Relaxed structures from a DFT study of these cases:
- an N dangling bond (backed by three Ga) with added F near the interface of Al2O3 on GaN(0001)
- an N dangling bond (backed by three Ga) near the interface of Al2O3 on GaN(0001)

They can include metastable forms and reference structures, such as a clean host or a free molecule. Learned potentials proposed many of the starting structures, and made any amorphous part.

A periodic cell (Al52FGa75H4N75O79, charge +1), relaxed in r2SCAN:
286
Lattice="11.4785 0 0 -0.4415 11.47 0 -0.3313 -0.3754 23.6772" pbc="T T T"
N 2.555 3.981 0.01
N 10.927 4.779 0.042
N 7.871 5.496 0.031
N 8.742 2.459 0.101
N 4.777 6.253 0.126
N 6.965 8.557 0.144
N 3.922 9.394 0.148
N 6.55 0.181 0.224
N 0.341 1.702 0.182
N 1.695 7.073 0.242
N 10.02 7.835 0.244
N 9.16 10.892 0.28
Ga 1.21 5.172 0.643
Ga 5.169 1.488 0.663
Ga 2.169 2.193 0.681
Ga 10.472 3.017 0.747
Ga 7.362 3.74 0.666
Ga 4.319 4.465 0.72
Ga 3.564 7.598 0.711
Ga 0.292 8.422 0.705
Ga 2.55 10.637 0.716
Ga 8.307 0.738 0.845
Ga 9.589 6.005 0.775
Ga 6.576 6.748 0.756
Ga 5.684 9.843 0.81
Ga 10.966 11.359 0.786
Ga 8.683 9.089 0.876
N 1.229 5.208 2.576
N 0.338 8.382 2.634
N 5.192 1.448 2.658
N 2.121 2.208 2.662
N 10.51 2.984 2.71
N 7.404 3.737 2.671
N 4.308 4.496 2.695
N 9.643 6.024 2.743
N 6.545 6.788 2.722
Ga 1.695 7.052 2.726
N 3.492 7.58 2.678
N 2.546 10.625 2.691
N 10.964 11.381 2.734
N 8.297 0.697 2.774
N 8.738 9.09 2.804
N 5.658 9.86 2.752
Ga 3.439 0.943 3.331
Ga 0.36 1.706 3.349
Ga 5.647 3.222 3.323
Ga 2.547 3.99 3.332
Ga 4.781 6.266 3.336
Ga 6.516 0.193 3.36
Ga 8.735 2.491 3.363
Ga 10.972 4.756 3.373
Ga 7.864 5.504 3.351
Ga 10.088 7.812 3.379
Ga 6.967 8.571 3.395
Ga 3.879 9.373 3.35
Ga 0.804 10.113 3.383
Ga 9.187 10.889 3.393
F 1.129 6.783 4.511
N 6.52 0.186 5.311
N 3.426 0.932 5.296
N 0.351 1.697 5.314
N 8.74 2.471 5.322
N 5.64 3.233 5.289
N 2.528 4.001 5.314
N 7.87 5.52 5.308
N 4.764 6.29 5.296
N 10.089 7.818 5.349
N 6.968 8.587 5.341
N 3.869 9.358 5.307
N 0.785 10.094 5.342
N 9.189 10.881 5.345
N 10.969 4.744 5.354
Ga 5.189 1.451 5.947
Ga 4.312 4.499 5.932
Ga 6.551 6.791 5.949
N 1.667 7.047 5.922
Ga 11.389 -0.07 5.996
Ga 8.29 0.682 5.963
Ga 2.11 2.191 5.974
Ga 10.498 2.954 5.986
Ga 7.409 3.74 5.951
Ga 9.63 6.025 5.981
Ga 3.548 7.599 6.006
Ga 8.739 9.094 5.978
Ga 5.646 9.88 5.957
Ga 2.545 10.629 5.982
Ga 1.201 5.108 6.183
Ga 0.254 8.431 6.16
N 8.288 0.662 7.913
N 5.171 1.448 7.893
N 2.095 2.195 7.938
N 10.51 2.947 7.949
N 7.412 3.737 7.9
N 4.302 4.508 7.876
N 9.609 6.02 7.933
N 6.532 6.809 7.893
N 3.417 7.57 7.939
N 8.756 9.086 7.929
N 5.619 9.876 7.903
N 2.523 10.623 7.93
N -0.077 -0.093 7.954
N 1.201 5.212 8.102
N 0.313 8.34 8.068
Ga 8.728 2.442 8.55
Ga 5.635 3.23 8.508
Ga 4.769 6.285 8.516
Ga 6.967 8.614 8.523
Ga 6.507 0.199 8.558
Ga 3.423 0.927 8.593
Ga 0.344 1.671 8.645
Ga 2.589 3.944 8.611
Ga 10.866 4.729 8.647
Ga 7.836 5.524 8.567
Ga 1.657 7.051 8.639
Ga 10.028 7.783 8.648
Ga 3.856 9.372 8.568
Ga 9.19 10.877 8.589
Ga 0.786 10.114 8.678
N 5.631 3.253 10.43
N 4.777 6.316 10.429
N 6.482 0.245 10.501
N 3.397 0.921 10.545
N 8.735 2.445 10.485
N 7.809 5.53 10.527
N 6.983 8.663 10.452
N 3.847 9.374 10.499
N 9.215 10.883 10.534
N 0.344 1.636 10.639
N 2.609 3.962 10.553
N 10.859 4.737 10.602
N 1.692 7.027 10.602
N 10.053 7.747 10.585
N 0.8 10.029 10.623
Ga 1.22 5.205 11.029
Ga 7.39 3.715 11.057
Ga 4.385 4.551 11.096
Ga 6.51 6.867 11.086
Ga 3.488 7.585 11.111
Ga 8.761 9.114 11.12
Ga 5.632 9.921 11.07
Ga 8.272 0.664 11.185
Ga 5.147 1.52 11.172
Ga 2.124 2.2 11.237
Ga 10.465 2.916 11.169
Ga 2.54 10.615 11.237
Ga 9.521 6.014 11.312
Ga 0.329 8.241 11.286
Ga -0.52 11.278 11.328
H 8.298 0.601 12.717
O 6.589 7.391 12.844
O 4.793 1.944 12.939
O 7.316 3.37 12.879
O 4.787 4.786 12.927
O 1.104 5.027 12.857
O 3.886 7.507 12.905
O 9.07 8.976 12.945
O 5.343 9.995 12.883
O 1.82 2.444 13.068
O 10.386 2.996 13.098
O -0.257 10.724 13.118
O 2.56 10.847 13.112
O 9.022 6.132 13.154
O 0.22 7.861 13.185
Al 5.601 3.31 13.748
Al 8.143 7.679 13.684
Al 0.495 3.594 13.806
Al 5.302 8.38 13.818
Al 8.717 2.903 13.899
Al 4.03 6.064 13.933
Al 4.176 10.888 13.94
Al 0.837 6.383 13.952
Al 10.568 9.214 14.093
Al 1.13 11.159 14.327
Al 2.824 2.415 14.552
O 8.64 1.328 14.753
O -0.299 5.238 14.831
O 2.428 6.201 14.77
Al 9.334 5.736 14.927
O 6.963 8.623 14.868
O 5.519 0.479 15.012
O 4.107 3.61 14.996
O 4.253 9.418 14.974
O 5.085 6.855 15.075
O 9.644 7.626 15.115
O 0.407 0.798 15.192
O 3.022 0.762 15.243
O 6.644 2.982 15.229
O 8.972 4.016 15.197
O 0.711 9.638 15.241
O 9.44 10.251 15.241
Al 10.134 0.511 15.378
O 1.343 3.166 15.376
Al 7.011 1.175 15.592
O 7.533 5.947 15.663
Al 7.954 9.645 15.959
Al 6.501 7.319 16.139
Al 7.454 4.225 16.292
Al 4.485 0.849 16.5
Al 2.42 6.502 16.514
Al 0.609 1.989 16.644
Al -0.153 5.072 16.629
O 7.238 11.099 16.562
Al 4.336 3.973 16.724
Al 4.071 9.162 16.662
O 10.307 1.467 16.844
O 0.743 6.511 16.897
O 2.587 8.224 16.857
Al 0.975 9.107 16.893
O 9.735 5.825 16.976
Al 9.618 7.612 17.025
O 7.968 8.274 17.098
O 6.133 1.45 17.208
O 3.801 2.381 17.279
O 5.912 4.539 17.361
O 3.223 5.223 17.425
O 5.325 8.06 17.355
O 10.767 8.902 17.439
O 0 3.577 17.524
O 3.974 10.757 17.454
O 8.488 3.826 17.781
Al 9.527 2.458 18.04
Al 7.128 0.375 18.079
O 1.485 1.419 18.131
O 1.557 9.869 18.471
Al 9.057 5.363 18.7
O 8.474 1.187 18.77
Al 3.319 2.329 18.975
O 9.699 7.221 19.014
Al 5.072 7.683 19.066
Al 10.264 9.312 19.114
Al 1.528 -0.007 19.198
Al 5.895 4.643 19.185
O 5.898 10.796 19.248
O 8.676 10.129 19.35
Al 4.087 10.662 19.345
O -0.633 11.025 19.31
Al 0.313 3.447 19.374
O 2.146 3.677 19.376
Al 2.923 5.332 19.363
O 4.649 6.016 19.436
O 3.746 8.817 19.436
O 10.545 2.198 19.501
O 10.688 4.943 19.502
O 1.667 6.649 19.451
O 3.395 0.609 19.578
Al 1.94 8.454 19.637
Al 9.853 0.5 19.676
O 4.825 3.27 19.658
O 7.526 5.225 19.695
Al -0.193 6.672 19.812
O 6.498 8.102 19.936
Al 7.108 9.696 19.861
O 0.115 8.516 20.072
O 1.585 -0.258 21.12
O 6.722 2.041 21.342
O 0.533 3.595 21.297
O 3.038 5.149 21.289
O 3.986 10.639 21.308
O 9.325 0.629 21.413
O 3.429 2.278 21.522
Al 5.25 2.924 21.538
O 8.931 3.844 21.546
O 5.812 4.751 21.519
O 2.037 8.662 21.461
Al 7.596 5.128 21.633
O 10.792 6.334 21.553
O 7.236 9.764 21.634
Al 3.174 0.462 21.659
O 8.005 6.915 21.71
O 4.83 7.644 21.735
O 10.017 9.268 21.72
Al 0.471 9.615 21.721
Al 2.246 3.628 21.794
Al 10.585 4.514 21.819
Al 8.339 2.122 21.885
Al 4.492 5.89 21.933
Al 6.628 8.074 21.878
Al 3.673 9.019 21.964
Al 9.61 7.53 22.096
Al 8.76 10.481 22.137
H -0.012 1.305 22.837
H 6.255 -0.216 22.879
H 1.376 6.742 22.895
N 3.103 0.517 23.638
N 5.271 2.864 23.643
N 0.466 9.757 23.662

A periodic cell (Al52FGa75H4N75O79, charge +1), relaxed in r2SCAN:
286
Lattice="11.4785 0 0 -0.4415 11.47 0 -0.3313 -0.3754 23.6772" pbc="T T T"
N 8.697 2.446 0.036
N 2.554 3.993 0.013
N 7.821 5.508 -0.002
N 0.796 10.097 0.027
N 0.365 1.659 0.098
N 10.944 4.801 0.13
N 6.96 8.565 0.146
N 6.533 0.178 0.224
N 4.738 6.272 0.159
N 1.701 7.118 0.169
N 3.908 9.38 0.182
N 10.042 7.875 0.251
N 9.154 10.907 0.275
Ga 10.459 2.923 0.586
Ga 7.349 3.742 0.644
Ga 1.313 5.292 0.63
Ga 5.158 1.492 0.663
Ga 2.161 2.204 0.675
Ga 4.32 4.47 0.731
Ga 9.504 6.079 0.69
Ga 2.546 10.639 0.735
Ga 8.288 0.738 0.835
Ga 6.534 6.766 0.762
Ga 3.488 7.595 0.807
Ga 0.343 8.371 0.808
Ga 5.667 9.839 0.821
Ga 10.97 11.338 0.784
Ga 8.677 9.108 0.873
N 10.485 2.913 2.533
Ga 10.942 4.767 2.632
N 1.288 5.306 2.577
N 5.181 1.453 2.658
N 2.098 2.224 2.659
N 7.403 3.735 2.656
N 4.305 4.496 2.703
N 9.577 6.058 2.666
N 6.529 6.794 2.724
N 3.435 7.575 2.747
N 0.355 8.335 2.75
N 2.539 10.637 2.703
N 10.956 11.387 2.731
N 8.287 0.706 2.768
N 8.725 9.101 2.799
N 5.651 9.865 2.759
Ga 3.424 0.955 3.335
Ga 0.338 1.72 3.339
Ga 8.747 2.5 3.338
Ga 5.642 3.223 3.322
Ga 2.534 4.002 3.336
Ga 7.837 5.501 3.339
Ga 4.759 6.28 3.347
Ga 6.506 0.198 3.36
Ga 1.67 7.045 3.368
Ga 10.063 7.817 3.371
Ga 6.957 8.577 3.398
Ga 3.869 9.371 3.364
Ga 0.797 10.122 3.393
Ga 9.18 10.897 3.388
F -0.232 4.323 4.47
N 6.518 0.19 5.311
N 3.415 0.953 5.299
N 0.331 1.704 5.323
N 8.77 2.484 5.316
N 5.657 3.229 5.287
N 2.528 4.007 5.317
N 7.857 5.519 5.299
N 4.758 6.293 5.305
N 1.662 7.03 5.332
N 10.067 7.809 5.327
N 6.971 8.59 5.342
N 3.868 9.366 5.317
N 0.788 10.1 5.34
N 9.189 10.889 5.34
Ga 5.184 1.453 5.948
Ga 4.328 4.498 5.925
N 10.955 4.752 5.9
Ga 6.523 6.801 5.948
Ga 3.441 7.582 5.949
Ga -0.078 -0.094 5.997
Ga 8.284 0.681 5.959
Ga 2.097 2.214 5.984
Ga 7.419 3.736 5.958
Ga 9.534 6.105 6.032
Ga 0.352 8.319 5.995
Ga 8.745 9.106 5.973
Ga 5.638 9.874 5.957
Ga 2.547 10.639 5.975
Ga 10.473 2.824 6.161
Ga 1.361 5.311 6.15
N 8.299 0.666 7.913
N 5.181 1.45 7.893
N 2.097 2.202 7.948
N 7.433 3.732 7.908
N 4.322 4.507 7.871
N 6.553 6.805 7.892
N 3.433 7.574 7.899
N 0.359 8.304 7.948
N 8.778 9.085 7.922
N 5.641 9.877 7.901
N 2.539 10.629 7.922
N -0.064 -0.102 7.954
N 9.616 6.019 7.963
N 10.517 2.906 8.073
N 1.261 5.268 8.078
Ga 5.646 3.231 8.51
Ga 4.776 6.299 8.496
Ga 6.987 8.613 8.519
Ga 3.873 9.365 8.543
Ga 6.515 0.197 8.556
Ga 3.431 0.929 8.591
Ga 8.717 2.429 8.61
Ga 2.605 3.958 8.602
Ga 10.918 4.737 8.642
Ga 7.84 5.518 8.588
Ga 1.699 7.08 8.636
Ga 10.08 7.797 8.618
Ga 0.801 10.079 8.624
Ga 9.201 10.877 8.588
Ga 0.376 1.637 8.696
N 5.644 3.255 10.433
N 4.789 6.32 10.416
N 6.999 8.663 10.447
N 6.495 0.245 10.498
N 3.409 0.924 10.544
N 8.736 2.439 10.533
N 2.619 3.965 10.548
N 7.822 5.53 10.539
N 3.861 9.374 10.481
N 9.225 10.886 10.532
N 10.885 4.74 10.597
N 1.709 7.037 10.601
N 10.081 7.754 10.561
N 0.81 10.018 10.586
N 0.364 1.626 10.673
Ga 1.242 5.216 11.032
Ga 7.395 3.72 11.08
Ga 4.395 4.557 11.09
Ga 6.518 6.871 11.082
Ga 3.505 7.591 11.106
Ga 8.779 9.111 11.107
Ga 5.641 9.921 11.062
Ga 8.277 0.649 11.209
Ga 5.16 1.519 11.17
Ga 2.145 2.204 11.25
Ga 10.482 2.917 11.174
Ga 2.548 10.612 11.216
Ga 9.542 6.022 11.3
Ga 0.348 8.244 11.286
Ga -0.504 11.264 11.321
H 8.287 0.55 12.738
O 6.592 7.393 12.841
O 4.812 1.937 12.938
O 7.321 3.378 12.897
O 4.79 4.786 12.926
O 1.114 5.034 12.859
O 3.892 7.509 12.901
O 9.081 8.97 12.933
O 5.344 9.998 12.875
O 1.837 2.459 13.078
O 10.398 3.006 13.104
O 9.035 6.137 13.147
O -0.242 10.711 13.11
O 2.563 10.847 13.097
O 0.229 7.861 13.183
Al 8.146 7.682 13.676
Al 5.605 3.31 13.754
Al 0.507 3.603 13.811
Al 5.303 8.387 13.814
Al 8.73 2.912 13.906
Al 4.036 6.067 13.931
Al 4.178 10.899 13.932
Al 0.847 6.387 13.956
Al 10.574 9.21 14.089
Al 1.139 11.152 14.32
Al 2.827 2.415 14.566
O 8.651 1.337 14.758
O -0.29 5.242 14.835
O 2.436 6.203 14.774
Al 9.341 5.743 14.924
O 6.969 8.63 14.861
O 5.529 0.479 15.012
O 4.114 3.608 14.997
O 4.253 9.427 14.969
O 5.089 6.862 15.073
O 9.652 7.632 15.111
O 0.416 0.796 15.187
O 3.033 0.754 15.233
O 6.648 2.986 15.238
O 8.981 4.024 15.204
O 0.717 9.637 15.242
O 9.443 10.253 15.231
Al 10.143 0.51 15.378
O 1.347 3.166 15.388
Al 7.018 1.182 15.595
O 7.537 5.954 15.659
Al 7.956 9.653 15.952
Al 6.505 7.327 16.134
Al 7.458 4.233 16.294
Al 4.493 0.844 16.498
Al 2.425 6.498 16.52
Al 0.614 1.985 16.649
Al -0.156 5.073 16.636
O 7.246 11.106 16.564
Al 4.343 3.969 16.727
Al 4.072 9.167 16.657
O 10.32 1.451 16.853
O 0.747 6.507 16.904
O 2.592 8.223 16.857
Al 0.981 9.106 16.895
O 9.735 5.837 16.976
Al 9.621 7.622 17.021
O 7.971 8.282 17.092
O 6.132 1.452 17.21
O 3.797 2.375 17.268
O 5.915 4.544 17.362
O 3.217 5.209 17.426
O 5.331 8.071 17.352
O 10.772 8.906 17.44
O -0.02 3.57 17.527
O 3.974 10.759 17.458
O 8.492 3.835 17.784
Al 9.543 2.472 18.032
Al 7.131 0.381 18.081
O 1.506 1.419 18.136
O 1.557 9.865 18.477
Al 9.052 5.376 18.699
O 8.478 1.202 18.761
Al 3.269 2.32 18.95
O 9.694 7.235 19.019
Al 5.069 7.693 19.062
Al 10.268 9.313 19.117
Al 1.53 -0.014 19.208
Al 5.875 4.657 19.186
O 8.677 10.134 19.344
O 5.9 10.802 19.253
O -0.631 11.03 19.304
Al 0.29 3.472 19.392
O 2.117 3.68 19.388
Al 2.925 5.327 19.368
O 4.64 6.031 19.419
O 3.745 8.823 19.433
Al 4.088 10.661 19.352
O 10.546 2.204 19.508
O 10.686 4.963 19.486
O 1.668 6.65 19.458
O 3.389 0.606 19.592
O 4.773 3.3 19.643
Al 1.943 8.454 19.647
Al 9.853 0.502 19.662
O 7.518 5.23 19.697
Al -0.195 6.678 19.814
O 6.495 8.104 19.939
Al 7.11 9.696 19.858
O 0.114 8.515 20.082
O 1.576 -0.264 21.138
O 6.699 2.089 21.276
O 0.513 3.621 21.322
O 3.035 5.153 21.292
O 3.982 10.634 21.325
O 9.306 0.639 21.391
O 3.412 2.281 21.529
Al 5.218 2.947 21.515
O 5.786 4.775 21.511
O 2.038 8.662 21.47
O 8.939 3.87 21.569
Al 7.578 5.146 21.615
O 10.784 6.341 21.561
O 7.238 9.768 21.632
Al 3.17 0.461 21.666
O 8.018 6.932 21.718
O 4.827 7.651 21.746
O 10.023 9.297 21.72
Al 8.309 2.133 21.828
Al 2.237 3.636 21.795
Al 0.474 9.607 21.752
Al 10.586 4.541 21.875
Al 6.626 8.081 21.88
Al 4.468 5.906 21.97
Al 3.666 9.016 22.002
Al 9.624 7.563 22.099
Al 8.755 10.499 22.132
H 0.078 1.203 22.758
H 1.394 6.847 22.831
H 6.234 -0.229 22.88
N 3.094 0.52 23.645
N 5.262 2.867 23.633

A periodic cell (Al52FGa75H4N75O79, net moment 1 μB), relaxed in r2SCAN:
286
Lattice="11.4785 0 0 -0.4415 11.47 0 -0.3313 -0.3754 23.6772" pbc="T T T"
N 2.559 3.978 0.003
N 0.797 10.091 0.032
N 8.736 2.456 0.088
N 10.953 4.793 0.087
N 6.967 8.555 0.146
N 6.546 0.172 0.229
N 0.346 1.68 0.168
N 4.741 6.264 0.158
N 1.699 7.099 0.178
N 10.048 7.863 0.24
N 3.912 9.368 0.187
N 9.159 10.894 0.281
Ga 1.292 5.262 0.642
Ga 5.165 1.482 0.668
Ga 2.168 2.195 0.68
Ga 10.477 2.991 0.701
Ga 7.353 3.739 0.654
Ga 4.32 4.462 0.732
Ga 9.523 6.046 0.674
Ga 2.549 10.626 0.743
Ga 8.303 0.733 0.849
Ga 6.543 6.754 0.763
Ga 3.482 7.578 0.82
Ga 0.342 8.354 0.823
Ga 5.674 9.829 0.828
Ga 10.971 11.333 0.798
Ga 8.689 9.086 0.886
N 1.333 5.253 2.554
N 9.517 6.046 2.585
N 5.188 1.442 2.659
N 2.119 2.198 2.656
N 10.512 2.984 2.695
N 7.398 3.726 2.658
N 4.323 4.486 2.699
N 6.519 6.792 2.724
N 2.541 10.62 2.707
N 10.957 11.381 2.74
N 8.298 0.702 2.776
N 3.431 7.564 2.754
N 0.35 8.319 2.758
N 8.73 9.09 2.808
N 5.653 9.859 2.763
Ga 10.966 4.824 2.904
Ga 3.435 0.934 3.34
Ga 5.645 3.214 3.328
Ga 2.557 3.978 3.323
Ga 7.832 5.5 3.334
Ga 6.513 0.189 3.366
Ga 0.367 1.702 3.356
Ga 8.73 2.497 3.367
Ga 4.757 6.277 3.354
Ga 1.658 7.01 3.404
Ga 10.057 7.767 3.405
Ga 6.962 8.57 3.406
Ga 3.871 9.354 3.373
Ga 0.795 10.099 3.397
Ga 9.183 10.882 3.402
F -0.211 6.01 4.305
N 6.514 0.187 5.316
N 3.422 0.947 5.302
N 0.353 1.672 5.316
N 8.732 2.461 5.324
N 5.652 3.233 5.292
N 2.526 4 5.3
N 7.879 5.522 5.299
N 4.776 6.293 5.312
N 3.877 9.372 5.325
N 0.79 10.095 5.344
N 1.728 7.058 5.381
N 10.028 7.848 5.381
N 6.965 8.595 5.352
N 9.182 10.896 5.352
Ga 5.186 1.456 5.949
Ga 4.316 4.506 5.921
N 10.925 4.66 5.947
Ga 8.275 0.678 5.968
Ga 2.102 2.215 5.976
Ga 7.418 3.749 5.957
Ga 6.545 6.797 5.95
Ga 3.466 7.586 5.973
Ga 0.351 8.309 5.995
Ga 8.733 9.117 6
Ga 5.636 9.877 5.963
Ga 2.547 10.633 5.975
Ga -0.521 11.363 5.997
Ga 10.482 2.834 6.05
Ga 1.277 5.289 6.077
Ga 9.591 6.069 6.054
N 8.29 0.676 7.923
N 5.178 1.457 7.897
N 2.099 2.209 7.941
N 7.423 3.749 7.91
N 4.319 4.515 7.87
N 6.545 6.818 7.899
N 3.443 7.587 7.923
N 5.637 9.889 7.912
N 2.537 10.634 7.926
N -0.069 -0.098 7.957
N 10.513 2.914 8.015
N 1.259 5.276 8.05
N 9.585 6.055 8.004
N 0.352 8.313 7.957
N 8.762 9.11 7.95
Ga 5.64 3.24 8.507
Ga 4.774 6.304 8.499
Ga 6.979 8.621 8.529
Ga 6.511 0.207 8.562
Ga 3.427 0.937 8.585
Ga 8.72 2.449 8.579
Ga 2.592 3.975 8.578
Ga 10.909 4.755 8.584
Ga 7.832 5.536 8.596
Ga 1.695 7.079 8.613
Ga 10.068 7.816 8.624
Ga 3.872 9.375 8.551
Ga 0.796 10.083 8.622
Ga 9.195 10.893 8.596
Ga 0.367 1.654 8.663
N 5.636 3.259 10.435
N 4.785 6.324 10.423
N 6.489 0.255 10.508
N 3.404 0.93 10.541
N 8.735 2.454 10.512
N 2.613 3.973 10.534
N 6.991 8.67 10.462
N 3.858 9.384 10.491
N 9.22 10.898 10.543
N 10.878 4.747 10.57
N 7.809 5.537 10.551
N 1.704 7.043 10.594
N 10.076 7.77 10.573
N 0.806 10.027 10.588
N 0.356 1.636 10.651
Ga 1.23 5.221 11.009
Ga 7.39 3.725 11.073
Ga 4.386 4.562 11.084
Ga 6.511 6.875 11.089
Ga 3.497 7.596 11.1
Ga 8.774 9.121 11.112
Ga 5.636 9.93 11.069
Ga 8.276 0.669 11.2
Ga 5.15 1.527 11.172
Ga 2.134 2.214 11.224
Ga 10.479 2.933 11.151
Ga 2.542 10.62 11.213
Ga 9.54 6.026 11.285
Ga 0.346 8.25 11.278
Ga -0.507 11.275 11.314
H 8.291 0.593 12.732
O 1.107 5.032 12.843
O 4.793 1.943 12.947
O 7.316 3.372 12.892
O 4.785 4.787 12.926
O 6.588 7.392 12.851
O 3.891 7.516 12.9
O 9.073 8.978 12.942
O 5.345 10.005 12.884
O 1.836 2.453 13.058
O 10.398 3.004 13.092
O 9.037 6.14 13.145
O -0.245 10.714 13.108
O 2.561 10.845 13.098
O 0.228 7.863 13.184
Al 8.146 7.68 13.676
Al 5.604 3.313 13.753
Al 0.512 3.595 13.796
Al 5.302 8.392 13.815
Al 8.733 2.907 13.893
Al 4.035 6.074 13.925
Al 0.843 6.383 13.942
Al 4.172 10.902 13.938
Al 10.573 9.209 14.085
Al 1.137 11.148 14.315
Al 2.842 2.407 14.537
O 8.653 1.337 14.758
O -0.287 5.24 14.83
O 2.432 6.201 14.764
Al 9.343 5.741 14.919
O 6.967 8.629 14.866
O 5.533 0.478 15.014
O 4.118 3.604 14.997
O 4.252 9.428 14.973
O 5.083 6.863 15.075
O 9.649 7.631 15.113
O 0.419 0.793 15.183
O 3.041 0.751 15.228
O 6.646 2.983 15.238
O 8.976 4.023 15.191
O 0.717 9.635 15.241
O 9.447 10.253 15.234
Al 10.146 0.51 15.374
O 1.359 3.157 15.367
Al 7.022 1.181 15.595
O 7.533 5.95 15.66
Al 7.962 9.648 15.954
Al 6.504 7.325 16.134
Al 7.458 4.229 16.291
Al 4.496 0.845 16.5
Al 2.425 6.499 16.509
Al 0.625 1.986 16.639
Al -0.151 5.075 16.631
O 7.249 11.101 16.562
Al 4.343 3.965 16.726
Al 4.074 9.164 16.661
O 10.323 1.458 16.843
O 2.593 8.221 16.85
O 0.747 6.514 16.897
Al 0.98 9.1 16.893
O 9.736 5.83 16.967
Al 9.621 7.616 17.026
O 7.972 8.278 17.094
O 6.14 1.447 17.212
O 3.805 2.372 17.276
O 5.917 4.535 17.365
O 3.219 5.211 17.415
O 5.333 8.068 17.352
O 10.77 8.906 17.44
O 0.006 3.571 17.512
O 3.98 10.757 17.458
O 8.498 3.827 17.775
Al 9.541 2.46 18.03
Al 7.136 0.372 18.081
O 1.502 1.407 18.127
O 1.557 9.86 18.473
Al 9.059 5.366 18.694
O 8.483 1.191 18.763
Al 3.305 2.318 18.969
O 9.697 7.224 19.007
Al 5.072 7.686 19.063
Al 10.272 9.314 19.12
Al 1.534 -0.016 19.204
Al 5.884 4.647 19.194
O 8.679 10.13 19.342
O 5.904 10.796 19.254
O -0.629 11.028 19.308
Al 0.309 3.462 19.375
O 2.14 3.674 19.369
Al 2.928 5.327 19.363
O 4.643 6.021 19.407
O 3.745 8.816 19.423
Al 4.091 10.652 19.355
O 10.553 2.201 19.497
O 10.7 4.956 19.463
O 1.673 6.647 19.451
O 3.394 0.596 19.586
O 4.808 3.271 19.649
Al 1.944 8.451 19.648
Al 9.858 0.502 19.673
O 7.528 5.222 19.692
Al -0.191 6.67 19.806
O 6.498 8.1 19.937
Al 7.114 9.691 19.862
O 0.118 8.506 20.075
O 1.583 -0.272 21.135
O 6.727 2.076 21.319
O 0.53 3.61 21.295
O 3.042 5.144 21.283
O 3.984 10.621 21.322
O 9.321 0.635 21.405
O 3.421 2.27 21.515
Al 5.239 2.933 21.535
O 5.789 4.769 21.494
O 10.786 6.328 21.543
O 2.041 8.658 21.468
O 8.949 3.858 21.555
Al 7.585 5.137 21.62
O 7.245 9.762 21.633
Al 3.173 0.451 21.673
O 8.024 6.928 21.707
O 4.83 7.642 21.739
O 10.029 9.291 21.711
Al 2.246 3.626 21.797
Al 0.478 9.603 21.762
Al 8.339 2.134 21.874
Al 10.599 4.522 21.865
Al 6.632 8.073 21.886
Al 4.472 5.896 21.974
Al 3.668 9.005 22.011
Al 9.632 7.551 22.097
Al 8.763 10.489 22.142
H 0.004 1.267 22.824
H 1.387 6.825 22.84
H 6.25 -0.234 22.885
N 3.1 0.508 23.643
N 5.265 2.858 23.632
N 7.488 5.119 23.65
